Relaxed structures from a DFT study of the reaction O-Si(nPr)(OMe)2* + H → O-Si(nPr)(OMe)* + MeOH (ligand's removal by a hydrogen atom; following O-H* + Si(nPr)(OMe)3 → O-Si(nPr)(OMe)2* + MeOH; the grafted Si is bonded to one O of the surface) on α-cristobalite SiO2(101) with 4.9 single silanols per nm²

They can include metastable forms and reference structures, such as a clean host or a free molecule. Learned potentials proposed many of the starting structures, and made any amorphous part.

A slab (C4H25O65Si33, net moment 1 μB), relaxed in r2SCAN+rVV10 with the first 40 atoms held:
127
Lattice="12.8567 0 0 -2.0524 12.6918 0 0 0 25" pbc="T T F"
H 7.08 2.814 6
H 3.353 5.987 6
H -0.375 9.16 6
H 8.755 12.333 6
H 1.73 0.184 6.474
H 10.859 3.357 6.474
H 7.132 6.53 6.474
H 3.405 9.703 6.474
O 5.86 1.102 7.332
O 2.133 4.275 7.332
O 11.262 7.448 7.332
O 7.535 10.621 7.332
Si 6.589 2.542 7.355
Si 2.862 5.715 7.355
Si -0.866 8.888 7.355
Si 8.264 12.061 7.355
Si 2.254 0.295 7.843
O 9.267 0.518 7.774
Si 11.383 3.467 7.843
O 5.539 3.691 7.774
Si 7.656 6.64 7.843
O 1.812 6.864 7.774
Si 3.929 9.813 7.843
O 10.941 10.037 7.774
O 0 2.816 7.898
O 9.129 5.989 7.898
O 5.402 9.162 7.898
O 1.675 12.335 7.898
Si 5.232 0.017 8.345
O 2.383 1.84 8.29
Si 1.505 3.19 8.345
O 11.512 5.013 8.29
Si 10.634 6.363 8.345
O 7.785 8.186 8.29
Si 6.907 9.536 8.345
O 4.058 11.358 8.29
O 7.806 2.577 8.414
O 4.078 5.75 8.414
O 0.351 8.923 8.414
O 9.481 12.096 8.414
Si 1.65 8.063 8.848
Si 9.104 1.718 8.86
O 10.406 2.674 8.863
Si 5.378 4.891 8.852
O 6.679 5.849 8.862
O 2.951 9.021 8.864
Si 10.786 11.238 8.857
O -0.776 12.201 8.861
O 5.212 0.718 9.789
O 1.52 3.842 9.818
O 10.652 7.006 9.823
O 6.898 10.179 9.827
O 5.196 4.304 10.346
O 1.453 7.461 10.334
O 8.92 1.153 10.368
O 10.657 10.662 10.365
Si 4.546 0.519 11.235
O 0.018 2.233 11.248
Si 0.826 3.637 11.254
O 9.159 5.392 11.258
Si 9.965 6.799 11.263
O 5.443 8.585 11.321
Si 6.246 9.989 11.29
O 1.737 11.776 11.25
O 3.521 1.711 11.588
O -0.177 4.867 11.558
O 8.972 8.032 11.575
O 5.242 11.215 11.614
Si 9.376 1.386 11.91
Si 5.648 4.555 11.882
Si 1.925 7.71 11.861
Si -1.757 10.92 11.907
O 3.385 7.089 12.136
O 10.846 0.789 12.191
O 7.113 3.946 12.174
O 5.777 6.13 12.201
O 2.06 9.291 12.152
O -1.68 12.497 12.23
O 5.76 0.594 12.294
O 9.489 2.96 12.255
O -0.278 10.363 12.252
Si 12.397 1.177 12.389
O 1.97 3.672 12.396
Si 8.659 4.337 12.39
O 11.117 6.818 12.401
Si 4.927 7.486 12.401
O 7.435 10.018 12.387
Si 1.297 10.691 12.374
Si -0.406 5.963 12.731
Si 8.753 9.146 12.737
Si 4.962 12.359 12.724
Si 3.297 2.818 12.761
O 4.578 3.806 12.837
O 0.854 6.975 12.83
O 10.032 10.134 12.835
O 8.319 0.613 12.875
O 1.763 11.294 13.802
O -0.19 1.846 13.851
O 8.903 5.008 13.857
O 5.084 8.058 13.909
O -0.735 5.212 14.14
O 4.477 11.661 14.108
H 0.728 1.811 14.16
O 2.941 2.122 14.176
H 9.816 4.982 14.175
H 5.97 8.294 14.212
O 8.426 8.412 14.151
H -0.347 4.342 14.284
H 8.743 7.511 14.275
H 3.555 1.469 14.578
H 2.832 8.629 14.838
Si 2.997 11.592 14.831
H 6.55 10.228 15.319
O 4.69 0.424 15.36
H 6.541 1.37 15.539
H 1.322 9.159 15.555
C 2.382 8.99 15.766
C 5.63 1.195 16.116
C 3.041 10.32 16.169
H 5.164 2.152 16.346
H 4.088 10.143 16.441
H 2.045 6.99 16.533
C 2.532 7.918 16.836
H 5.885 0.688 17.049
H 3.587 7.7 17.017
H 2.552 10.717 17.066
H 2.089 8.24 17.782

A slab (C4H25O65Si33, net moment 1 μB), relaxed in r2SCAN+rVV10 with the first 40 atoms held:
127
Lattice="12.8567 0 0 -2.0524 12.6918 0 0 0 25" pbc="T T F"
H 7.08 2.814 6
H 3.353 5.987 6
H -0.375 9.16 6
H 8.755 12.333 6
H 1.73 0.184 6.474
H 10.859 3.357 6.474
H 7.132 6.53 6.474
H 3.405 9.703 6.474
O 5.86 1.102 7.332
O 2.133 4.275 7.332
O 11.262 7.448 7.332
O 7.535 10.621 7.332
Si 6.589 2.542 7.355
Si 2.862 5.715 7.355
Si -0.866 8.888 7.355
Si 8.264 12.061 7.355
Si 2.254 0.295 7.843
O 9.267 0.518 7.774
Si 11.383 3.467 7.843
O 5.539 3.691 7.774
Si 7.656 6.64 7.843
O 1.812 6.864 7.774
Si 3.929 9.813 7.843
O 10.941 10.037 7.774
O 0 2.816 7.898
O 9.129 5.989 7.898
O 5.402 9.162 7.898
O 1.675 12.335 7.898
Si 5.232 0.017 8.345
O 2.383 1.84 8.29
Si 1.505 3.19 8.345
O 11.512 5.013 8.29
Si 10.634 6.363 8.345
O 7.785 8.186 8.29
Si 6.907 9.536 8.345
O 4.058 11.358 8.29
O 7.806 2.577 8.414
O 4.078 5.75 8.414
O 0.351 8.923 8.414
O 9.481 12.096 8.414
Si 1.649 8.063 8.848
Si 9.104 1.718 8.86
O 10.407 2.674 8.864
Si 5.378 4.891 8.854
O 6.679 5.849 8.863
O 2.952 9.02 8.865
Si 10.787 11.238 8.857
O -0.775 12.202 8.862
O 5.214 0.715 9.791
O 1.522 3.846 9.815
O 10.657 7.004 9.823
O 6.896 10.175 9.829
O 1.436 7.464 10.33
O 8.92 1.155 10.37
O 5.194 4.317 10.354
O 10.668 10.664 10.367
Si 4.559 0.51 11.241
O 0.034 2.223 11.24
Si 0.829 3.633 11.249
O 9.165 5.385 11.252
Si 9.97 6.792 11.26
O 5.458 8.573 11.338
Si 6.257 9.979 11.298
O 1.765 11.76 11.267
O 3.526 1.695 11.593
O -0.184 4.853 11.558
O 8.975 8.023 11.57
O 5.252 11.202 11.63
Si 9.384 1.386 11.91
Si 5.647 4.555 11.893
Si 1.921 7.695 11.856
Si -1.742 10.917 11.91
O 3.383 7.063 12.093
O 10.855 0.791 12.182
O 7.115 3.946 12.173
O 5.771 6.124 12.242
O 2.067 9.27 12.17
O -1.673 12.493 12.241
O 5.778 0.594 12.294
O 9.491 2.958 12.263
O -0.261 10.366 12.259
Si 12.406 1.175 12.386
O 1.978 3.674 12.386
Si 8.661 4.336 12.389
O 11.12 6.811 12.4
Si 4.909 7.48 12.407
O 7.455 10.01 12.386
Si 1.317 10.677 12.39
Si -0.408 5.95 12.731
Si 8.771 9.133 12.737
Si 4.977 12.356 12.73
Si 3.295 2.809 12.758
O 4.584 3.787 12.843
O 0.857 6.954 12.828
O 10.048 10.124 12.833
O 8.335 0.609 12.879
O -0.187 1.854 13.845
O 1.788 11.269 13.822
O 8.902 5.017 13.853
O 5 8.07 13.914
O -0.746 5.2 14.137
O 4.494 11.675 14.123
H 0.732 1.826 14.153
O 2.916 2.116 14.169
H 9.815 4.992 14.172
H 8.72 7.469 14.24
H 5.86 8.367 14.232
O 8.466 8.395 14.152
H -0.361 4.328 14.283
H 3.511 1.443 14.568
Si 3.015 11.62 14.846
H 6.756 10.316 15.002
O 4.701 0.466 15.33
H 6.615 1.31 15.351
H 5.26 2.4 15.704
C 5.653 1.396 15.861
H 3.508 9.486 15.854
C 3.018 10.395 16.224
H 1.97 10.125 16.392
H 5.375 11.913 16.731
H 5.793 1.225 16.929
H 5.683 10.225 17.098
C 5.151 11.115 17.443
C 3.657 10.844 17.547
H 3.141 11.738 17.914
H 3.486 10.071 18.301
H 5.571 11.401 18.409

A slab (C4H25O65Si33, net moment 1 μB), relaxed in r2SCAN+rVV10 with the first 40 atoms held:
127
Lattice="12.8567 0 0 -2.0524 12.6918 0 0 0 25" pbc="T T F"
H 7.08 2.814 6
H 3.353 5.987 6
H -0.375 9.16 6
H 8.755 12.333 6
H 1.73 0.184 6.474
H 10.859 3.357 6.474
H 7.132 6.53 6.474
H 3.405 9.703 6.474
O 5.86 1.102 7.332
O 2.133 4.275 7.332
O 11.262 7.448 7.332
O 7.535 10.621 7.332
Si 6.589 2.542 7.355
Si 2.862 5.715 7.355
Si -0.866 8.888 7.355
Si 8.264 12.061 7.355
Si 2.254 0.295 7.843
O 9.267 0.518 7.774
Si 11.383 3.467 7.843
O 5.539 3.691 7.774
Si 7.656 6.64 7.843
O 1.812 6.864 7.774
Si 3.929 9.813 7.843
O 10.941 10.037 7.774
O 0 2.816 7.898
O 9.129 5.989 7.898
O 5.402 9.162 7.898
O 1.675 12.335 7.898
Si 5.232 0.017 8.345
O 2.383 1.84 8.29
Si 1.505 3.19 8.345
O 11.512 5.013 8.29
Si 10.634 6.363 8.345
O 7.785 8.186 8.29
Si 6.907 9.536 8.345
O 4.058 11.358 8.29
O 7.806 2.577 8.414
O 4.078 5.75 8.414
O 0.351 8.923 8.414
O 9.481 12.096 8.414
Si 1.649 8.063 8.847
Si 9.104 1.718 8.859
O 10.407 2.674 8.863
Si 5.378 4.891 8.853
O 6.679 5.849 8.862
O 2.951 9.02 8.865
Si 10.787 11.238 8.858
O -0.776 12.201 8.861
O 5.214 0.715 9.79
O 1.523 3.841 9.819
O 10.654 7.007 9.822
O 6.897 10.174 9.83
O 1.439 7.458 10.329
O 8.921 1.154 10.368
O 5.195 4.312 10.35
O 10.664 10.662 10.366
Si 4.556 0.508 11.239
O 0.037 2.219 11.246
Si 0.835 3.628 11.256
O 9.168 5.385 11.253
Si 9.97 6.793 11.263
O 5.453 8.575 11.331
Si 6.253 9.981 11.297
O 1.757 11.76 11.259
O 3.525 1.694 11.594
O -0.176 4.849 11.565
O 8.974 8.022 11.58
O 5.25 11.206 11.626
Si 9.386 1.385 11.907
Si 5.653 4.551 11.887
Si 1.925 7.691 11.854
Si -1.746 10.912 11.909
O 3.386 7.061 12.096
O 10.856 0.785 12.18
O 7.12 3.941 12.164
O 5.78 6.123 12.226
O 2.068 9.268 12.158
O -1.671 12.488 12.242
O 5.773 0.59 12.293
O 9.498 2.957 12.258
O -0.265 10.355 12.252
Si 12.407 1.169 12.388
O 1.981 3.664 12.395
Si 8.665 4.334 12.386
O 11.125 6.811 12.398
Si 4.916 7.475 12.4
O 7.445 10.011 12.39
Si 1.312 10.672 12.378
Si -0.404 5.95 12.733
Si 8.763 9.137 12.741
Si 4.976 12.36 12.73
Si 3.305 2.806 12.764
O 4.59 3.789 12.839
O 0.861 6.956 12.828
O 10.043 10.124 12.834
O 8.334 0.612 12.875
O -0.19 1.843 13.85
O 1.784 11.259 13.811
O 8.901 5.009 13.853
O 5.024 8.057 13.91
O -0.74 5.206 14.143
O 4.499 11.679 14.123
H 0.726 1.808 14.164
O 2.946 2.112 14.179
H 9.812 4.98 14.177
H 5.898 8.311 14.23
O 8.446 8.407 14.159
H -0.351 4.337 14.293
H 8.734 7.494 14.268
H 3.552 1.449 14.577
Si 3.018 11.576 14.835
H 6.58 10.267 15.336
O 4.677 0.401 15.365
H 6.545 1.29 15.641
H 1.297 9.212 15.731
H 3.769 9.502 15.756
C 5.58 1.189 16.145
C 3.118 10.289 16.151
H 5.137 2.177 16.267
H 0.547 11.489 16.452
C 1.773 9.696 16.59
H 3.648 10.71 17.015
H 5.73 0.741 17.129
C 0.821 10.725 17.184
H 1.956 8.903 17.321
H -0.102 10.256 17.53
H 1.277 11.235 18.037

A slab (C4H25O65Si33, net moment 1 μB), relaxed in r2SCAN+rVV10 with the first 40 atoms held:
127
Lattice="12.8567 0 0 -2.0524 12.6918 0 0 0 25" pbc="T T F"
H 7.08 2.814 6
H 3.353 5.987 6
H -0.375 9.16 6
H 8.755 12.333 6
H 1.73 0.184 6.474
H 10.859 3.357 6.474
H 7.132 6.53 6.474
H 3.405 9.703 6.474
O 5.86 1.102 7.332
O 2.133 4.275 7.332
O 11.262 7.448 7.332
O 7.535 10.621 7.332
Si 6.589 2.542 7.355
Si 2.862 5.715 7.355
Si -0.866 8.888 7.355
Si 8.264 12.061 7.355
Si 2.254 0.294 7.843
O 9.266 0.518 7.774
Si 11.383 3.467 7.843
O 5.539 3.691 7.774
Si 7.656 6.64 7.843
O 1.812 6.864 7.774
Si 3.929 9.813 7.843
O 10.942 10.037 7.774
O 0 2.816 7.898
O 9.129 5.989 7.898
O 5.402 9.162 7.898
O 1.675 12.335 7.898
Si 5.232 0.017 8.345
O 2.383 1.84 8.29
Si 1.505 3.19 8.345
O 11.512 5.013 8.29
Si 10.634 6.363 8.345
O 7.785 8.186 8.29
Si 6.907 9.536 8.345
O 4.058 11.358 8.29
O 7.806 2.577 8.414
O 4.078 5.75 8.414
O 0.351 8.923 8.414
O 9.48 12.096 8.414
Si 10.773 11.237 8.847
Si 9.11 1.721 8.851
O 10.409 2.679 8.862
Si 5.377 4.892 8.855
O 6.68 5.847 8.863
Si 1.649 8.065 8.852
O 2.952 9.02 8.866
O -0.773 12.185 8.867
O 5.25 0.624 9.846
O 1.533 3.841 9.816
O 10.68 7.014 9.817
O 6.92 10.166 9.831
O 1.448 7.487 10.348
O 10.507 10.665 10.333
O 8.955 1.154 10.354
O 5.193 4.314 10.354
O 0.167 2.108 11.232
O 9.221 5.332 11.195
Si 4.622 0.378 11.313
Si 0.895 3.556 11.264
Si 10.009 6.745 11.251
O 5.488 8.511 11.279
Si 6.282 9.923 11.291
O 1.769 11.657 11.294
O -0.166 4.722 11.619
O 8.984 7.94 11.596
O 3.615 1.587 11.676
O 5.285 11.138 11.654
Si 11.049 10.822 11.846
Si 9.453 1.379 11.88
Si 5.688 4.519 11.885
Si 1.936 7.657 11.882
O -0.342 10.154 11.934
O 10.922 0.763 12.136
O 7.167 3.912 12.108
O 3.413 7.053 12.091
O 9.569 2.946 12.255
Si 8.708 4.306 12.346
O 5.802 6.084 12.262
O 2.031 9.217 12.306
Si 1.16 10.575 12.328
O -1.639 12.371 12.268
O 5.784 0.363 12.438
Si 12.482 1.087 12.377
O 2.07 3.615 12.367
O 11.165 6.743 12.383
Si 4.947 7.45 12.385
O 7.459 9.922 12.4
Si -0.383 5.865 12.748
O 8.392 0.626 12.828
Si 3.372 2.747 12.787
O 4.66 3.728 12.85
O 0.901 6.845 12.825
Si 8.767 9.047 12.758
O 10.043 10.041 12.843
Si 5.109 12.275 12.8
O -0.12 1.769 13.835
O 8.919 5.024 13.8
O 1.182 11.216 13.813
O 5.071 8.094 13.87
H 0.804 1.784 14.131
O 2.964 2.121 14.222
H 9.82 4.979 14.151
O -0.74 5.166 14.177
H 8.669 7.361 14.221
H 5.961 8.258 14.206
O 8.468 8.304 14.175
H -0.372 4.29 14.339
O 5.065 11.642 14.289
H 0.032 8.812 14.502
H 4.45 10.917 14.47
H 3.485 1.394 14.623
H 11.234 8.541 15.032
Si 1.916 11.219 15.268
C -0.621 8.802 15.377
H -1.034 10.917 15.432
O 4.264 0.144 15.508
H -0.27 8.007 16.038
C -0.627 10.145 16.093
H 6.162 0.404 16.302
C 5.123 0.635 16.542
H 4.991 1.715 16.592
C 0.765 10.556 16.604
H -1.305 10.092 16.95
H 1.232 9.714 17.123
H 0.689 11.366 17.339
H 4.861 0.201 17.51
